Relaxed structures from a DFT study of CH3C(CH3)N adsorbed on Al/Ni-terminated NiAl(110)

They can include metastable forms and reference structures, such as a clean host or a free molecule. Learned potentials proposed many of the starting structures, and made any amorphous part.

A slab (Al32C3H6NNi32), relaxed in rev-vdW-DF2 with the first 32 atoms held:
74
Lattice="9.9787 0 0 -3.3262 9.408 0 0 0 22.5" pbc="T T F"
Ni 0 0 6
Al 2.495 0 6
Ni 4.989 0 6
Al 7.484 0 6
Al -0.832 2.352 6
Ni 1.663 2.352 6
Al 4.158 2.352 6
Ni 6.652 2.352 6
Ni -1.663 4.704 6
Al 0.832 4.704 6
Ni 3.326 4.704 6
Al 5.821 4.704 6
Al -2.495 7.056 6
Ni 0 7.056 6
Al 2.495 7.056 6
Ni 4.989 7.056 6
Al 0.832 1.176 8.037
Ni 3.326 1.176 8.037
Al 5.821 1.176 8.037
Ni 8.316 1.176 8.037
Ni 0 3.528 8.037
Al 2.495 3.528 8.037
Ni 4.989 3.528 8.037
Al 7.484 3.528 8.037
Al -0.832 5.88 8.037
Ni 1.663 5.88 8.037
Al 4.158 5.88 8.037
Ni 6.653 5.88 8.037
Ni -1.663 8.232 8.037
Al 0.832 8.232 8.037
Ni 3.326 8.232 8.037
Al 5.821 8.232 8.037
Ni 4.984 0.004 10.03
Ni 3.328 4.713 10.014
Al 5.816 4.703 10.041
Al -2.495 7.061 10.041
Al 2.497 7.07 10.032
Ni 4.973 7.067 10.021
Al 4.145 9.401 10.032
Ni 6.644 9.403 10.014
Al 2.494 0.002 10.051
Al -0.833 2.366 10.089
Ni 1.642 2.367 10.076
Al 4.156 2.352 10.051
Ni 6.666 2.351 10.055
Al 0.818 4.7 10.089
Ni 8.305 4.712 10.064
Ni 0.005 7.044 10.055
Ni 8.271 1.106 11.944
Ni 1.714 5.946 11.944
Ni 6.588 5.926 11.912
Ni 3.346 1.162 11.982
Ni 5 3.526 11.978
Ni -1.658 8.222 11.978
Ni 3.323 8.234 11.977
Al 0.851 1.11 12.13
Ni 0.136 3.432 12.094
Al 2.564 3.532 12.13
Al 5.818 1.172 12.178
Al 7.452 3.552 12.193
Al -0.865 5.902 12.193
Al 4.157 5.883 12.168
Al 0.834 8.236 12.178
Al 5.818 8.232 12.168
N -1.147 4.339 13.331
C -0.393 3.807 14.306
H 8.47 1.946 14.428
H 0.99 5.48 14.425
C -0.858 2.582 15.048
C 0.607 4.655 15.046
H -0.01 1.98 15.405
H 1.458 4.057 15.404
H 8.548 2.904 15.938
H 0.112 5.09 15.935

A slab (Al32C3H6NNi32), relaxed in rev-vdW-DF2 with the first 32 atoms held:
74
Lattice="9.9787 0 0 -3.3262 9.408 0 0 0 22.5" pbc="T T F"
Ni 0 0 6
Al 2.495 0 6
Ni 4.989 0 6
Al 7.484 0 6
Al -0.832 2.352 6
Ni 1.663 2.352 6
Al 4.158 2.352 6
Ni 6.652 2.352 6
Ni -1.663 4.704 6
Al 0.832 4.704 6
Ni 3.326 4.704 6
Al 5.821 4.704 6
Al -2.495 7.056 6
Ni 0 7.056 6
Al 2.495 7.056 6
Ni 4.989 7.056 6
Al 0.832 1.176 8.037
Ni 3.326 1.176 8.037
Al 5.821 1.176 8.037
Ni 8.316 1.176 8.037
Ni 0 3.528 8.037
Al 2.495 3.528 8.037
Ni 4.989 3.528 8.037
Al 7.484 3.528 8.037
Al -0.832 5.88 8.037
Ni 1.663 5.88 8.037
Al 4.158 5.88 8.037
Ni 6.653 5.88 8.037
Ni -1.663 8.232 8.037
Al 0.832 8.232 8.037
Ni 3.326 8.232 8.037
Al 5.821 8.232 8.037
Ni -0.002 0.005 10.031
Ni 1.662 2.347 10.019
Al -0.827 2.365 10.035
Ni -1.654 4.729 10.013
Al 2.494 7.048 10.046
Al -2.495 7.064 10.05
Ni 0.006 7.055 10.029
Ni 4.994 7.058 10.023
Al -0.847 9.39 10.03
Ni 4.981 0.014 10.07
Ni 6.647 2.326 10.078
Al 4.167 2.351 10.084
Al 0.841 4.707 10.053
Ni 3.358 4.683 10.073
Al 5.827 4.695 10.079
Al 4.161 9.397 10.054
Ni 3.233 1.105 11.932
Ni 8.339 1.199 11.938
Ni -0.007 3.543 11.979
Ni 1.658 5.889 11.986
Ni 6.679 5.92 11.979
Ni -1.676 8.23 11.984
Ni 3.32 8.195 11.977
Al 2.44 3.528 12.131
Ni 4.909 3.583 12.08
Al 7.511 3.563 12.087
Al 4.162 5.905 12.148
Al 5.87 1.091 12.206
Al 0.809 1.181 12.17
Al -0.828 5.891 12.171
Al 0.82 8.219 12.171
Al 5.811 8.246 12.165
N 5.452 2.399 13.509
C 5.434 2.514 14.793
H 5.434 4.652 14.964
H 6.178 0.507 15.106
H 3.875 3.889 15.3
C 4.964 3.78 15.449
C 5.868 1.387 15.686
H 6.707 1.711 16.324
H 5.046 1.103 16.365
H 5.174 3.795 16.527

A slab (Al32C3H6NNi32), relaxed in rev-vdW-DF2 with the first 32 atoms held:
74
Lattice="9.9787 0 0 -3.3262 9.408 0 0 0 22.5" pbc="T T F"
Ni 0 0 6
Al 2.495 0 6
Ni 4.989 0 6
Al 7.484 0 6
Al -0.832 2.352 6
Ni 1.663 2.352 6
Al 4.158 2.352 6
Ni 6.652 2.352 6
Ni -1.663 4.704 6
Al 0.832 4.704 6
Ni 3.326 4.704 6
Al 5.821 4.704 6
Al -2.495 7.056 6
Ni 0 7.056 6
Al 2.495 7.056 6
Ni 4.989 7.056 6
Al 0.832 1.176 8.037
Ni 3.326 1.176 8.037
Al 5.821 1.176 8.037
Ni 8.316 1.176 8.037
Ni 0 3.528 8.037
Al 2.495 3.528 8.037
Ni 4.989 3.528 8.037
Al 7.484 3.528 8.037
Al -0.832 5.88 8.037
Ni 1.663 5.88 8.037
Al 4.158 5.88 8.037
Ni 6.653 5.88 8.037
Ni -1.663 8.232 8.037
Al 0.832 8.232 8.037
Ni 3.326 8.232 8.037
Al 5.821 8.232 8.037
Ni 0.008 0.005 10.014
Al 2.507 0.007 10.032
Ni 1.679 2.341 10.021
Al 4.155 2.338 10.032
Al 9.147 2.348 10.041
Al 0.836 4.706 10.041
Ni 3.324 4.695 10.014
Ni 1.668 9.405 10.03
Ni 6.647 2.365 10.055
Ni -1.653 4.697 10.065
Al 5.834 4.708 10.089
Ni 5.01 7.041 10.076
Al 7.485 7.042 10.089
Ni -0.014 7.057 10.055
Al 2.496 7.057 10.051
Al 4.158 9.407 10.051
Ni 0.064 3.483 11.912
Ni 4.938 3.463 11.945
Ni -1.618 8.303 11.944
Ni 3.329 1.174 11.977
Ni 8.309 1.187 11.978
Ni 1.652 5.883 11.978
Ni 3.306 8.247 11.982
Al 4.088 5.877 12.13
Ni 6.516 5.978 12.094
Al 5.801 8.3 12.13
Al 0.834 1.177 12.168
Al 5.818 1.173 12.178
Al 2.495 3.526 12.168
Al 7.517 3.507 12.195
Al -0.8 5.856 12.193
Al 0.835 8.236 12.178
N 7.798 5.072 13.333
C 7.045 5.61 14.306
H 5.662 3.938 14.433
H -1.812 7.468 14.422
C 6.042 4.768 15.048
C 7.513 6.837 15.043
H 5.189 5.369 15.398
H 6.667 7.444 15.397
H 6.533 4.343 15.944
H -1.895 6.515 15.935

A slab (Al32C3H6NNi32), relaxed in rev-vdW-DF2 with the first 32 atoms held:
74
Lattice="9.9787 0 0 -3.3262 9.408 0 0 0 22.5" pbc="T T F"
Ni 0 0 6
Al 2.495 0 6
Ni 4.989 0 6
Al 7.484 0 6
Al -0.832 2.352 6
Ni 1.663 2.352 6
Al 4.158 2.352 6
Ni 6.652 2.352 6
Ni -1.663 4.704 6
Al 0.832 4.704 6
Ni 3.326 4.704 6
Al 5.821 4.704 6
Al -2.495 7.056 6
Ni 0 7.056 6
Al 2.495 7.056 6
Ni 4.989 7.056 6
Al 0.832 1.176 8.037
Ni 3.326 1.176 8.037
Al 5.821 1.176 8.037
Ni 8.316 1.176 8.037
Ni 0 3.528 8.037
Al 2.495 3.528 8.037
Ni 4.989 3.528 8.037
Al 7.484 3.528 8.037
Al -0.832 5.88 8.037
Ni 1.663 5.88 8.037
Al 4.158 5.88 8.037
Ni 6.653 5.88 8.037
Ni -1.663 8.232 8.037
Al 0.832 8.232 8.037
Ni 3.326 8.232 8.037
Al 5.821 8.232 8.037
Ni 4.994 0.002 10.023
Al 7.484 0.008 10.049
Al 9.132 2.334 10.03
Ni 6.65 2.357 10.031
Al 5.825 4.717 10.035
Ni 8.314 4.699 10.019
Ni 4.999 7.081 10.013
Ni -3.32 9.407 10.029
Al -0.832 9.4 10.046
Al 4.161 2.341 10.054
Ni 1.655 2.366 10.07
Al 0.841 4.703 10.085
Ni 3.321 4.678 10.077
Ni 0.032 7.035 10.073
Al 2.5 7.047 10.079
Al -2.485 7.059 10.053
Ni -0.092 3.457 11.932
Ni 5.013 3.551 11.938
Ni 3.32 1.139 11.977
Ni 8.303 1.174 11.984
Ni 6.646 5.894 11.979
Ni -1.668 8.241 11.986
Ni 3.353 8.272 11.978
Al -0.885 5.88 12.131
Ni 1.583 5.936 12.079
Al 4.184 5.915 12.087
Al 0.835 8.257 12.148
Al 0.82 1.163 12.172
Al 5.811 1.19 12.165
Al 2.543 3.443 12.206
Al 7.461 3.534 12.17
Al 5.824 8.243 12.171
N 2.134 4.755 13.509
C 2.126 4.875 14.792
H 2.143 7.011 14.961
H 2.871 2.869 15.106
H 0.577 6.262 15.298
C 1.665 6.144 15.447
C 2.568 3.751 15.685
H 3.415 4.077 16.313
H 1.753 3.471 16.374
H 1.876 6.16 16.524
